Relaxed structures from a DFT study of these cases:
- tricarbonyl(trimethylenemethane)ruthenium adsorbed on a full inhibitor layer of benzotriazole (bound by benzotriazole + OH* → C6H4N3* + H2O; 2.1 per nm²) on amorphous SiO2 with 4.1 OH per nm²
- the reaction [C6H4N3]* + Ru(tmm)(CO)3 → [C6H4N3]Ru(tmm)(CO)2* + CO (Ru(tmm)(CO)3 = tricarbonyl(trimethylenemethane)ruthenium) at a full inhibitor layer of benzotriazole (bound by benzotriazole + OH* → C6H4N3* + H2O; 2.1 per nm²) on amorphous SiO2 with 4.1 OH per nm²
- the reaction O-H* + Ru(tmm)(CO)3 → O-Ru(CO)3(tmm·H)* (Ru(tmm)(CO)3 = tricarbonyl(trimethylenemethane)ruthenium) at a full inhibitor layer of benzotriazole (bound by benzotriazole + OH* → C6H4N3* + H2O; 2.1 per nm²) on amorphous SiO2 with 4.1 OH per nm²
- the reaction Ru(tmm)(CO)3 → Ru(tmm)(CO)2* + CO (Ru(tmm)(CO)3 = tricarbonyl(trimethylenemethane)ruthenium) at a full inhibitor layer of benzotriazole (bound by benzotriazole + OH* → C6H4N3* + H2O; 2.1 per nm²) on amorphous SiO2 with 4.1 OH per nm²
- tricarbonyl(trimethylenemethane)ruthenium adsorbed on a full inhibitor layer of benzotriazole (bound by benzotriazole + OH* → C6H4N3* + H2O; 2.1 per nm²), less one molecule per cell, on amorphous SiO2 with 4.1 OH per nm²
- the reaction O-H* + Ru(tmm)(CO)3 → O-Ru(CO)3(tmm·H)* (Ru(tmm)(CO)3 = tricarbonyl(trimethylenemethane)ruthenium) at a full inhibitor layer of benzotriazole (bound by benzotriazole + OH* → C6H4N3* + H2O; 2.1 per nm²), less one molecule per cell, on amorphous SiO2 with 4.1 OH per nm²
- the reaction [C6H4N3]* + Ru(tmm)(CO)3 → [C6H4N3]Ru(tmm)(CO)2* + CO (Ru(tmm)(CO)3 = tricarbonyl(trimethylenemethane)ruthenium) at a full inhibitor layer of benzotriazole (bound by benzotriazole + OH* → C6H4N3* + H2O; 2.1 per nm²), less one molecule per cell, on amorphous SiO2 with 4.1 OH per nm²
- the reaction Ru(tmm)(CO)3 → Ru(tmm)(CO)2* + CO (Ru(tmm)(CO)3 = tricarbonyl(trimethylenemethane)ruthenium) at a full inhibitor layer of benzotriazole (bound by benzotriazole + OH* → C6H4N3* + H2O; 2.1 per nm²), less one molecule per cell, on amorphous SiO2 with 4.1 OH per nm²

They can include metastable forms and reference structures, such as a clean host or a free molecule. Learned potentials proposed many of the starting structures, and made any amorphous part.

A slab (C19H24N6O61RuSi29), relaxed in r2SCAN+rVV10 with the first 34 atoms held:
140
Lattice="12.0481 0 0 -0.1842 12.0409 0 0 0 30" pbc="T T F"
H 6.495 8.504 6
H 1.397 2.37 6.221
H 5.891 4.253 6.189
H 11.44 11.547 6.235
O 0.269 11.591 6.618
O 0.771 2.226 6.933
O 8.161 3.645 7.092
H 10.633 4.226 7.212
Si 6.606 3.958 7.436
Si 6.571 8.685 7.449
Si 0.771 0.764 7.654
O 7.192 10.182 7.744
H 2.94 4.14 7.884
Si 9.444 3.98 8.027
O 5.941 2.668 8.148
O 7.549 7.546 8.092
O 5.076 8.57 8.086
O 2.237 0.405 8.21
O 6.488 5.182 8.481
O 9.145 0.083 8.704
O 11.695 0.874 8.784
O 9.067 5.368 8.81
O 3.884 10.753 8.875
O 9.703 2.679 8.951
Si 7.654 6.183 8.968
Si 7.948 10.878 9.001
Si 3.326 0.06 9.346
Si 10.2 1.178 9.301
Si 4.285 9.267 9.312
O 8.806 9.659 9.647
O 2.968 8.441 9.835
O 6.863 11.426 10.101
O 5.329 9.28 10.562
O 2.308 11.819 10.685
Si 3.011 4.305 9.33
O 3.001 5.899 9.475
O 4.467 1.168 9.66
Si 5.359 2.52 9.667
O 4.381 3.755 9.982
O 1.805 3.604 10.156
O 7.299 6.449 10.519
Si 2.844 7.029 10.589
O 6.513 2.636 10.813
O 10.337 1.103 10.899
Si 9.202 9.476 11.213
O 1.404 6.804 11.305
O 11.715 3.306 11.513
O 10.693 9.992 11.481
O 4.13 7.04 11.591
Si 1.283 3.329 11.666
O 9.004 7.961 11.718
Si 7.113 11.488 11.715
O 9.021 3.199 11.757
Si 10.437 2.397 11.874
Si 7.665 7.08 11.949
Si 4.972 8.403 11.922
O 7.944 0.877 12.04
Si 7.592 2.45 12.01
Si 2.004 0.298 12.132
O 8.195 10.37 12.093
O 1.933 1.931 12.214
O 0.324 11.806 12.336
O 6.411 7.963 12.522
O 1.657 4.583 12.657
Si 1.144 6.133 12.768
Si 11.451 10.575 12.78
O 5.892 11.297 12.764
O 3.994 9.264 12.875
O 7.992 5.941 13.044
O 0.276 9.331 13.311
O 2.749 11.632 13.26
O 10.726 1.846 13.355
O 11.674 6.175 13.357
O 7.123 2.792 13.525
O 1.933 7.169 13.757
O 10.407 11.226 13.862
Si 3.361 10.294 13.958
Si 10.261 0.686 14.356
Si 1.154 8.476 14.375
Si 5.957 11.303 14.419
Si 8.392 6.03 14.607
O 8.753 0.988 14.761
O 9.653 7.022 14.816
O 6.192 0.788 14.938
Si 7.382 1.878 14.87
Si 11.22 6.58 14.897
O 2.281 9.508 14.887
O 7.2 10.496 15.03
O 4.543 10.734 14.95
O 8.778 4.665 15.313
H 7.165 9.552 15.288
N 5.857 5.949 15.38
N 6.932 6.734 15.383
O 0.076 7.844 15.413
H 8.171 3.957 15.712
N 11.308 0.983 15.765
H 10.973 4.575 15.854
O 11.513 5.375 15.93
O 3.818 2.978 16.01
N 6.811 7.894 16.03
H 3.141 5.424 16.092
C 4.946 6.644 16.09
N 0.149 0.112 16.235
O 7.428 2.759 16.194
N 11.305 2.199 16.323
C 3.624 6.322 16.452
C 5.55 7.858 16.513
C 4.708 3.004 16.715
H 7.924 11.955 16.939
C 0.785 0.807 17.197
C 0.226 2.116 17.251
C 2.971 7.217 17.264
C 4.864 8.762 17.34
H 9.223 1.217 17.439
H 1.948 7.015 17.559
H 5.852 0.013 17.659
C 3.589 8.415 17.711
H 5.328 9.683 17.668
C 8.499 0.48 17.782
Ru 6.22 2.939 17.924
C 6.776 4.78 18.041
H 2.06 11.469 18.021
C 1.818 0.422 18.07
C 0.688 3.073 18.171
H 0.276 4.074 18.189
O 7.14 5.832 18.281
C 6.081 0.727 18.441
H 3.02 9.076 18.354
H 8.84 11.817 18.437
C 7.431 1.105 18.615
C 2.239 1.363 18.977
C 1.684 2.671 19.026
H 5.39 0.734 19.276
C 7.767 2.212 19.425
H 8.79 2.57 19.375
C 5.166 3.211 19.418
H 3.012 1.107 19.692
H 2.065 3.367 19.763
H 7.272 2.38 20.373
O 4.554 3.391 20.371

A slab (C12H18N6O58Si29), relaxed in r2SCAN+rVV10 with the first 34 atoms held:
123
Lattice="12.0481 0 0 -0.1842 12.0409 0 0 0 27.5" pbc="T T F"
H 6.495 8.504 6
H 1.397 2.37 6.221
H 5.891 4.253 6.189
H 11.44 11.547 6.235
O 0.269 11.591 6.618
O 0.771 2.226 6.933
O 8.161 3.645 7.092
H 10.633 4.226 7.212
Si 6.606 3.958 7.436
Si 6.571 8.685 7.449
Si 0.771 0.764 7.654
O 7.192 10.182 7.743
H 2.94 4.14 7.884
Si 9.444 3.98 8.027
O 5.941 2.668 8.148
O 7.549 7.546 8.092
O 5.076 8.57 8.086
O 2.237 0.405 8.21
O 6.488 5.182 8.481
O 9.145 0.083 8.704
O 11.695 0.874 8.784
O 9.067 5.368 8.81
O 3.884 10.753 8.875
O 9.703 2.679 8.951
Si 7.654 6.183 8.968
Si 7.948 10.878 9
Si 3.326 0.06 9.347
Si 10.2 1.178 9.301
Si 4.285 9.267 9.312
O 8.806 9.659 9.647
O 2.968 8.441 9.835
O 6.863 11.426 10.101
O 5.329 9.28 10.562
O 2.308 11.819 10.685
Si 3.009 4.309 9.332
O 3.018 5.904 9.475
O 4.47 1.162 9.655
Si 5.356 2.513 9.664
O 4.375 3.744 9.987
O 1.789 3.639 10.162
O 7.308 6.447 10.524
Si 2.848 7.03 10.59
O 6.515 2.604 10.81
O 10.35 1.11 10.901
Si 9.21 9.472 11.206
O 1.412 6.806 11.313
O 10.698 10.007 11.447
O 11.718 3.309 11.555
O 4.133 7.042 11.596
O 9.019 3.19 11.745
Si 1.289 3.347 11.679
O 9.023 7.956 11.716
Si 7.119 11.47 11.714
Si 10.44 2.392 11.893
Si 7.674 7.09 11.95
Si 4.972 8.408 11.922
Si 7.605 2.418 11.993
Si 2.006 0.32 12.129
O 7.973 0.848 12.057
O 8.189 10.343 12.088
O 1.959 1.951 12.188
O 0.327 11.824 12.332
O 6.413 7.961 12.52
O 1.676 4.599 12.67
Si 1.17 6.15 12.786
Si 11.435 10.6 12.754
O 5.898 11.291 12.761
O 3.988 9.274 12.865
O 8.008 5.96 13.057
O 2.779 11.668 13.241
O 0.253 9.35 13.294
O 10.672 1.853 13.386
O 11.707 6.19 13.399
O 7.132 2.739 13.513
O 1.95 7.212 13.758
O 10.354 11.235 13.807
Si 3.367 10.325 13.937
Si 10.291 0.682 14.407
Si 1.157 8.522 14.355
Si 5.985 11.246 14.417
Si 8.522 5.925 14.582
O 8.821 1.026 14.949
Si 7.411 1.84 14.861
Si 11.277 6.619 14.938
O 9.69 7.001 14.853
O 2.259 9.578 14.861
O 4.553 10.725 14.938
O 6.268 0.72 14.96
O 7.192 10.357 14.978
O 9.093 4.503 15.054
H 7.091 9.409 15.171
N 0.691 1.182 15.331
O 0.102 7.907 15.424
H 8.539 3.873 15.574
N 7.076 6.314 15.566
N 11.5 0.815 15.696
H 3.485 1.3 15.806
N 6.231 5.308 15.84
N 6.613 7.533 15.833
H 11.013 4.68 15.925
H 6.768 3.649 16.041
O 11.595 5.445 15.999
O 7.366 2.858 16.12
C 5.136 5.912 16.33
C 5.381 7.313 16.344
C 1.451 0.751 16.351
C 2.843 0.83 16.54
H 3.721 4.305 16.721
C 3.912 5.37 16.759
C 4.418 8.206 16.844
N 11.389 0.159 16.853
H 4.594 9.272 16.872
C 2.971 6.264 17.205
C 0.608 0.109 17.303
C 3.229 7.66 17.261
H 1.997 5.904 17.512
H 2.449 8.315 17.629
C 3.344 0.248 17.677
H 4.413 0.267 17.855
C 0.959 11.57 18.468
C 2.32 11.648 18.628
H 0.321 11.08 19.192
H 2.779 11.207 19.506

A slab (C19H24N6O61RuSi29), relaxed in r2SCAN+rVV10 with the first 34 atoms held:
140
Lattice="12.0481 0 0 -0.1842 12.0409 0 0 0 30" pbc="T T F"
H 6.495 8.504 6
H 1.397 2.37 6.221
H 5.891 4.253 6.189
H 11.44 11.547 6.235
O 0.269 11.591 6.618
O 0.771 2.226 6.933
O 8.161 3.645 7.092
H 10.633 4.226 7.212
Si 6.606 3.958 7.436
Si 6.571 8.685 7.449
Si 0.771 0.764 7.654
O 7.192 10.182 7.744
H 2.94 4.14 7.884
Si 9.444 3.98 8.027
O 5.941 2.668 8.148
O 7.549 7.546 8.092
O 5.076 8.57 8.086
O 2.237 0.405 8.21
O 6.488 5.182 8.481
O 9.145 0.083 8.704
O 11.695 0.874 8.784
O 9.067 5.368 8.81
O 3.884 10.753 8.875
O 9.703 2.679 8.951
Si 7.654 6.183 8.968
Si 7.948 10.878 9.001
Si 3.326 0.06 9.346
Si 10.2 1.178 9.301
Si 4.285 9.267 9.312
O 8.806 9.659 9.647
O 2.968 8.441 9.835
O 6.863 11.426 10.101
O 5.329 9.28 10.562
O 2.308 11.819 10.685
Si 3.01 4.307 9.333
O 3.016 5.901 9.479
O 4.47 1.162 9.656
Si 5.359 2.512 9.667
O 4.377 3.743 9.985
O 1.791 3.633 10.162
O 7.299 6.449 10.52
Si 2.852 7.031 10.59
O 6.509 2.601 10.825
O 10.35 1.102 10.9
Si 9.212 9.466 11.205
O 1.413 6.811 11.312
O 10.707 9.982 11.448
O 11.711 3.302 11.545
O 4.132 7.048 11.597
O 9.02 3.185 11.743
Si 1.28 3.338 11.674
O 9.02 7.949 11.711
Si 7.12 11.467 11.715
Si 10.437 2.384 11.893
Si 7.667 7.09 11.945
Si 4.971 8.412 11.925
Si 7.608 2.412 12.003
Si 2.005 0.311 12.131
O 7.98 0.844 12.055
O 8.192 10.339 12.085
O 1.951 1.944 12.19
O 0.329 11.807 12.34
O 6.412 7.964 12.519
O 1.654 4.594 12.666
Si 1.167 6.149 12.778
Si 11.436 10.581 12.757
O 5.901 11.296 12.765
O 3.988 9.275 12.871
O 8 5.951 13.042
O 4.639 4.447 13.177
O 2.771 11.66 13.248
O 0.25 9.336 13.319
O 10.678 1.846 13.384
O 11.695 6.193 13.377
O 7.159 2.726 13.531
O 1.944 7.195 13.768
O 10.343 11.219 13.792
Si 3.37 10.323 13.948
C 4.397 3.762 14.038
Si 10.308 0.666 14.403
Si 1.165 8.51 14.374
Si 5.992 11.246 14.423
Si 8.514 5.908 14.564
O 9.677 6.998 14.833
Si 7.439 1.832 14.885
Si 11.257 6.633 14.901
O 2.27 9.562 14.875
O 4.555 10.736 14.941
O 6.294 0.715 14.975
O 8.847 1.012 14.96
O 9.108 4.477 14.984
O 7.193 10.341 14.969
H 7.095 9.388 15.148
N 0.681 1.347 15.382
O 0.103 7.877 15.436
H 8.607 3.875 15.586
N 7.101 6.299 15.571
N 11.543 0.778 15.664
H 11.011 4.598 15.655
N 6.643 7.529 15.784
H 3.446 1.704 15.906
O 11.548 5.367 15.907
N 6.306 5.308 15.998
O 7.425 2.842 16.149
H 6.831 3.641 16.123
C 1.489 0.853 16.336
C 5.466 7.337 16.416
C 5.248 5.936 16.537
C 2.865 1.057 16.552
N 11.331 11.983 16.705
H 4.69 9.326 16.841
C 4.528 8.26 16.911
C 4.074 5.419 17.109
H 10.787 2.681 17.228
H 3.903 4.352 17.186
C 0.547 12.016 17.165
C 3.154 6.339 17.547
C 3.384 7.738 17.46
C 3.432 0.363 17.592
H 4.494 0.468 17.782
H 1.052 3.423 17.759
H 2.621 8.409 17.837
H 2.22 5.993 17.97
C 10.441 3.218 18.106
Ru 11.055 5.38 18.159
C 9.326 6.108 18.166
C 1.146 11.325 18.233
O 8.25 6.495 18.325
H 9.418 3.026 18.402
C 2.491 11.531 18.421
C 0.658 3.911 18.645
C 11.898 6.983 18.671
H 0.574 10.651 18.857
C 11.401 3.572 19.1
O 0.348 7.939 19.082
H 3 11.012 19.224
H 1.384 4.258 19.37
C 10.887 4.479 20.102
H 9.869 4.343 20.446
H 11.576 4.872 20.841

A slab (C19H24N6O61RuSi29), relaxed in r2SCAN+rVV10 with the first 34 atoms held:
140
Lattice="12.0481 0 0 -0.1842 12.0409 0 0 0 30" pbc="T T F"
H 6.495 8.504 6
H 1.397 2.37 6.221
H 5.891 4.253 6.189
H 11.44 11.547 6.235
O 0.269 11.591 6.618
O 0.771 2.226 6.933
O 8.161 3.645 7.092
H 10.633 4.226 7.212
Si 6.606 3.958 7.436
Si 6.571 8.685 7.449
Si 0.771 0.764 7.654
O 7.192 10.182 7.744
H 2.94 4.14 7.884
Si 9.444 3.98 8.027
O 5.941 2.668 8.148
O 7.549 7.546 8.092
O 5.076 8.57 8.086
O 2.237 0.405 8.21
O 6.488 5.182 8.481
O 9.145 0.083 8.704
O 11.695 0.874 8.784
O 9.067 5.368 8.81
O 3.884 10.753 8.875
O 9.703 2.679 8.951
Si 7.654 6.183 8.968
Si 7.948 10.878 9.001
Si 3.326 0.06 9.346
Si 10.2 1.178 9.301
Si 4.285 9.267 9.312
O 8.806 9.659 9.647
O 2.968 8.441 9.835
O 6.863 11.426 10.101
O 5.329 9.28 10.562
O 2.308 11.819 10.685
Si 3.017 4.294 9.326
O 3.043 5.892 9.44
O 4.467 1.162 9.653
Si 5.359 2.509 9.665
O 4.38 3.741 9.99
O 1.8 3.603 10.147
O 7.296 6.458 10.515
Si 2.868 7.014 10.555
O 6.508 2.597 10.811
O 10.339 1.113 10.899
O 1.416 6.764 11.237
Si 9.19 9.488 11.225
O 11.719 3.306 11.54
O 4.141 7.028 11.573
O 10.656 10.034 11.568
O 8.991 3.206 11.719
Si 1.293 3.313 11.662
O 9.008 7.965 11.721
Si 7.093 11.488 11.716
Si 10.412 2.416 11.866
Si 7.661 7.093 11.942
Si 4.967 8.4 11.918
Si 7.581 2.434 12.017
Si 1.999 0.277 12.142
O 7.946 0.861 12.088
O 8.153 10.352 12.094
O 1.934 1.913 12.206
O 0.32 11.796 12.401
O 6.405 7.957 12.523
O 1.727 4.567 12.635
Si 1.198 6.116 12.708
O 5.844 11.293 12.723
O 3.976 9.243 12.869
Si 11.388 10.621 12.885
O 7.991 5.939 13.021
O 11.731 6.087 13.295
O 2.744 11.607 13.267
O 10.614 1.891 13.358
O 7.087 2.798 13.515
O 0.147 9.353 13.478
O 1.94 7.204 13.672
Si 3.36 10.27 13.966
O 10.358 11.335 13.953
Si 1.136 8.446 14.397
Si 5.966 11.272 14.38
Si 10.253 0.809 14.469
Si 8.531 5.854 14.526
O 9.764 6.841 14.838
O 6.273 0.737 14.898
Si 7.335 1.95 14.91
O 8.925 4.337 14.89
Si 11.33 6.403 14.858
O 2.274 9.479 14.891
O 7.208 10.412 14.909
O 4.557 10.707 14.937
O 8.797 1.186 15.008
H 7.186 9.449 15.062
N 0.25 2.262 15.41
H 11.842 4.231 15.449
O 0.157 7.655 15.429
H 2.647 3.749 15.474
H 9.606 4.269 15.576
N 7.207 6.392 15.583
N 11.552 1.174 15.677
O 11.51 5.086 15.782
N 6.949 7.675 15.831
H 9.413 9.876 15.793
C 1.439 2.01 15.974
C 2.614 2.785 15.967
O 7.04 2.796 16.232
H 6.881 3.764 16.195
N 6.427 5.513 16.219
N 0.139 0.241 16.421
C 1.387 0.738 16.598
C 3.712 2.236 16.576
H 4.66 2.759 16.568
C 5.931 7.639 16.713
H 10.004 8.484 16.834
C 9.71 9.522 16.771
C 5.592 6.277 16.946
H 8.559 11.953 16.927
C 2.517 0.206 17.241
C 3.661 0.963 17.202
H 5.545 9.716 17.221
C 5.266 8.683 17.379
H 4.57 0.579 17.648
H 2.307 11.276 17.714
C 4.553 5.923 17.825
C 9.16 10.138 17.935
Ru 11.083 10.895 17.896
C 8.911 11.54 17.862
H 4.288 4.889 18.001
O 9.063 5.999 17.982
C 0.426 9.646 18.018
C 4.262 8.316 18.237
O 1.168 8.781 18.205
C 3.9 6.958 18.446
H 8.782 0.019 18.76
C 8.362 6.34 18.797
H 3.716 9.077 18.777
H 3.083 6.745 19.123
C 9.776 9.716 19.164
H 10.086 8.683 19.266
C 11.665 12.022 19.3
H 9.486 10.207 20.085
O 0.096 0.589 20.231

A slab (C18H24N6O60RuSi29), relaxed in r2SCAN+rVV10 with the first 34 atoms held:
138
Lattice="12.0481 0 0 -0.1842 12.0409 0 0 0 30" pbc="T T F"
H 6.495 8.504 6
H 1.397 2.37 6.221
H 5.891 4.253 6.189
H 11.44 11.547 6.235
O 0.269 11.591 6.618
O 0.771 2.226 6.933
O 8.161 3.645 7.092
H 10.633 4.226 7.212
Si 6.606 3.958 7.436
Si 6.571 8.685 7.449
Si 0.771 0.764 7.654
O 7.192 10.182 7.744
H 2.94 4.14 7.884
Si 9.444 3.98 8.027
O 5.941 2.668 8.148
O 7.549 7.546 8.092
O 5.076 8.57 8.086
O 2.237 0.405 8.21
O 6.488 5.182 8.481
O 9.145 0.083 8.704
O 11.695 0.874 8.784
O 9.067 5.368 8.81
O 3.884 10.753 8.875
O 9.703 2.679 8.951
Si 7.654 6.183 8.968
Si 7.948 10.878 9.001
Si 3.326 0.06 9.346
Si 10.2 1.178 9.301
Si 4.285 9.267 9.312
O 8.806 9.659 9.647
O 2.968 8.441 9.835
O 6.863 11.426 10.101
O 5.329 9.28 10.562
O 2.308 11.819 10.685
Si 3.018 4.293 9.325
O 3.046 5.891 9.437
O 4.468 1.161 9.653
Si 5.36 2.509 9.665
O 4.381 3.74 9.99
O 1.801 3.601 10.145
O 7.297 6.456 10.517
Si 2.869 7.013 10.553
O 6.509 2.597 10.812
O 10.339 1.113 10.899
O 1.416 6.76 11.232
Si 9.188 9.486 11.226
O 11.719 3.307 11.538
O 4.14 7.027 11.573
O 10.656 10.029 11.568
O 8.992 3.205 11.723
Si 1.293 3.311 11.66
O 9.005 7.963 11.723
Si 7.092 11.488 11.716
Si 10.414 2.416 11.867
Si 7.657 7.094 11.944
Si 4.964 8.402 11.918
Si 7.581 2.434 12.02
Si 1.997 0.275 12.141
O 7.946 0.86 12.089
O 8.154 10.352 12.094
O 1.931 1.911 12.205
O 0.319 11.79 12.399
O 6.402 7.962 12.522
O 1.731 4.564 12.632
Si 1.202 6.113 12.703
O 5.842 11.293 12.72
O 3.972 9.244 12.866
Si 11.387 10.616 12.886
O 7.975 5.946 13.034
O 11.735 6.08 13.291
O 2.741 11.607 13.268
O 10.622 1.89 13.358
O 7.086 2.797 13.517
O 0.143 9.348 13.482
O 1.942 7.202 13.666
Si 3.357 10.27 13.966
O 10.358 11.334 13.951
Si 1.137 8.442 14.396
Si 5.965 11.269 14.378
Si 10.256 0.808 14.469
Si 8.529 5.852 14.533
O 9.769 6.835 14.835
O 6.276 0.733 14.897
Si 7.336 1.948 14.912
O 8.922 4.333 14.891
Si 11.333 6.395 14.852
O 2.273 9.476 14.89
O 7.202 10.401 14.904
O 4.554 10.708 14.935
O 8.8 1.186 15.003
H 7.172 9.437 15.056
N 0.253 2.257 15.418
O 0.164 7.641 15.427
H 2.65 3.745 15.494
H 11.857 4.223 15.459
H 9.655 4.266 15.524
N 7.23 6.387 15.622
N 11.554 1.168 15.68
O 11.489 5.071 15.773
N 6.927 7.67 15.821
H 9.406 9.88 15.775
C 1.441 2.004 15.986
C 2.615 2.78 15.986
O 7.033 2.779 16.239
H 6.927 3.755 16.241
N 6.512 5.509 16.326
N 0.139 0.234 16.425
C 1.385 0.731 16.607
C 3.711 2.231 16.599
H 4.658 2.755 16.595
C 5.941 7.633 16.738
H 9.983 8.48 16.813
C 9.7 9.521 16.752
H 8.564 11.961 16.924
C 5.669 6.271 17.046
C 3.657 0.957 17.222
H 5.481 9.714 17.166
C 2.514 0.199 17.255
C 5.252 8.679 17.378
H 4.565 0.573 17.673
H 2.302 11.268 17.727
C 9.151 10.134 17.919
Ru 11.08 10.877 17.889
C 8.914 11.54 17.855
C 4.669 5.916 17.968
C 0.425 9.628 18.005
H 4.453 4.88 18.196
O 1.176 8.768 18.183
C 4.288 8.311 18.279
C 3.989 6.95 18.559
H 8.789 0.015 18.756
H 3.724 9.073 18.8
C 9.76 9.697 19.145
H 10.053 8.657 19.237
H 3.199 6.735 19.267
C 11.664 11.988 19.304
H 9.475 10.184 20.07
O 0.091 0.548 20.241

A slab (C12H18N6O58Si29), relaxed in r2SCAN+rVV10 with the first 34 atoms held:
123
Lattice="12.0481 0 0 -0.1842 12.0409 0 0 0 27.5" pbc="T T F"
H 6.495 8.504 6
H 1.397 2.37 6.221
H 5.891 4.253 6.189
H 11.44 11.547 6.235
O 0.269 11.591 6.618
O 0.771 2.226 6.933
O 8.161 3.645 7.092
H 10.633 4.226 7.212
Si 6.606 3.958 7.436
Si 6.571 8.685 7.449
Si 0.771 0.764 7.654
O 7.192 10.182 7.743
H 2.94 4.14 7.884
Si 9.444 3.98 8.027
O 5.941 2.668 8.148
O 7.549 7.546 8.092
O 5.076 8.57 8.086
O 2.237 0.405 8.21
O 6.488 5.182 8.481
O 9.145 0.083 8.704
O 11.695 0.874 8.784
O 9.067 5.368 8.81
O 3.884 10.753 8.875
O 9.703 2.679 8.951
Si 7.654 6.183 8.968
Si 7.948 10.878 9
Si 3.326 0.06 9.347
Si 10.2 1.178 9.301
Si 4.285 9.267 9.312
O 8.806 9.659 9.647
O 2.968 8.441 9.835
O 6.863 11.426 10.101
O 5.329 9.28 10.562
O 2.308 11.819 10.685
Si 3.009 4.309 9.332
O 3.017 5.903 9.475
O 4.47 1.162 9.655
Si 5.356 2.513 9.664
O 4.376 3.744 9.988
O 1.789 3.638 10.162
O 7.307 6.446 10.524
Si 2.848 7.029 10.59
O 6.516 2.604 10.808
O 10.349 1.109 10.901
Si 9.209 9.471 11.206
O 1.411 6.805 11.312
O 10.696 10.006 11.449
O 11.718 3.309 11.553
O 4.133 7.041 11.596
O 9.02 3.189 11.748
Si 1.288 3.346 11.678
O 9.022 7.955 11.716
Si 7.118 11.47 11.714
Si 10.441 2.391 11.894
Si 7.673 7.089 11.95
Si 4.972 8.407 11.922
Si 7.604 2.418 11.994
Si 2.005 0.319 12.129
O 7.972 0.848 12.058
O 8.187 10.342 12.089
O 1.957 1.95 12.189
O 0.326 11.822 12.326
O 6.412 7.96 12.52
O 1.675 4.598 12.669
Si 1.169 6.149 12.786
Si 11.435 10.6 12.755
O 5.897 11.291 12.761
O 3.989 9.273 12.866
O 8.007 5.959 13.057
O 2.777 11.666 13.241
O 0.252 9.35 13.296
O 10.678 1.852 13.386
O 11.706 6.189 13.398
O 7.128 2.74 13.512
O 1.949 7.211 13.757
O 10.356 11.236 13.81
Si 3.366 10.323 13.936
Si 10.29 0.684 14.408
Si 1.157 8.52 14.355
Si 5.983 11.246 14.417
Si 8.52 5.926 14.582
O 8.818 1.029 14.944
Si 7.407 1.841 14.859
Si 11.276 6.617 14.938
O 9.689 7.001 14.853
O 2.26 9.575 14.861
O 4.55 10.727 14.939
O 6.266 0.72 14.96
O 7.19 10.356 14.978
O 9.089 4.504 15.058
H 7.086 9.408 15.174
N 0.695 1.109 15.333
O 0.102 7.905 15.424
H 8.534 3.874 15.576
N 7.074 6.316 15.566
N 11.486 0.821 15.707
H 3.487 1.158 15.841
N 6.23 5.31 15.838
N 6.609 7.535 15.832
H 10.997 4.685 15.929
H 6.765 3.65 16.039
O 11.59 5.442 15.998
O 7.363 2.859 16.119
C 5.134 5.912 16.33
C 5.378 7.313 16.344
C 1.426 0.724 16.392
C 2.817 0.764 16.596
H 3.722 4.303 16.72
C 3.912 5.368 16.759
C 4.414 8.205 16.846
N 11.335 0.257 16.906
H 4.589 9.271 16.873
C 2.97 6.26 17.206
C 3.227 7.656 17.263
C 0.546 0.189 17.377
H 1.997 5.899 17.515
H 2.446 8.311 17.633
C 3.281 0.249 17.781
H 4.347 0.242 17.975
C 0.859 11.72 18.59
C 2.221 11.755 18.764
H 0.193 11.314 19.34
H 2.65 11.365 19.679
